Relaxed point defects in Cs2Cd3S4 (Pnma)

Each is one defect in a periodic cell, named by the atoms that it adds and removes. Nearby atoms may have rearranged, and its site needn't be the most stable one. Unless it was free, the lattice is the bulk crystal's, which may come from another functional.

One Cd vacancy (Cd23Cs16S32), relaxed in r2SCAN+rVV10:
71
Lattice="0 10.8647 -6.5177 0 10.8647 6.5177 14.71 21.7294 0" pbc="T T T"
S 5.056 18.974 -5.91
Cd 3.129 13.658 -5.183
Cd 10.938 28.178 -5.105
Cd 3.573 17.31 -4.671
Cd 10.385 24.433 -4.688
S 12.377 29.888 -3.787
S 9.478 22.12 -3.712
S 9.436 26.732 -3.726
S 2.154 19.133 -3.351
Cs 7.813 19.024 -3.317
S 12.503 24.456 -3.275
Cs 0.006 5.441 -3.189
Cs 0.051 10.88 -3.119
Cs 6.869 24.424 -3.117
Cs 0.302 16.253 -2.928
S 5.175 21.342 -2.814
S 3.216 14.199 -2.734
S 4.46 15.901 -2.724
Cd 11.06 26.162 -1.85
Cd 11.077 22.738 -1.837
Cd 11.138 33.645 -1.837
Cd 3.933 19.363 -1.694
Cd 3.698 22.852 -1.453
Cd 11.637 29.879 -1.424
Cd 4.055 12.076 -1.286
S 12.597 21.292 -0.484
S 9.687 24.438 -0.505
S 12.568 27.591 -0.468
S 12.587 32.167 -0.432
S 12.573 38.489 -0.441
S 5.231 24.508 -0.079
Cs 14.144 24.462 -0.078
Cs 7.412 27.149 -0.138
Cs 7.54 32.566 -0.113
Cs 7.138 16.214 -0.011
S 9.485 19.01 -0.045
Cs 7.323 21.742 0.022
S 9.537 29.84 0.011
Cs 0.519 8.141 0.062
Cs 14.086 35.37 0.106
S 2.122 11.386 0.234
Cs 0.464 19.029 0.189
S 2.074 5.018 0.402
S 5.409 13.332 0.405
S 1.953 15.889 0.479
S 4.957 18.998 0.463
S 2.161 22.242 0.559
Cd 3.105 13.787 1.293
Cd 10.979 20.713 1.389
Cd 11 28.14 1.445
Cd 11.001 31.528 1.455
Cd 3.662 10.024 1.691
Cd 3.509 17.259 1.791
Cd 10.461 24.459 1.849
Cd 3.625 20.707 1.912
S 12.445 29.829 2.737
S 9.522 22.168 2.808
S 9.442 26.729 2.806
Cs 14.677 32.642 3.141
Cs 7.921 19.017 3.183
S 2.175 19.039 3.329
Cs 6.843 24.394 3.31
S 12.602 24.497 3.251
S 5.209 16.773 3.646
S 2.279 13.591 3.711
S 5.267 21.29 3.745
Cd 4.309 19.004 4.729
Cd 11.097 26.194 4.668
Cd 3.691 15.313 5.008
Cd 11.621 29.881 5.073
S 9.699 24.474 5.974
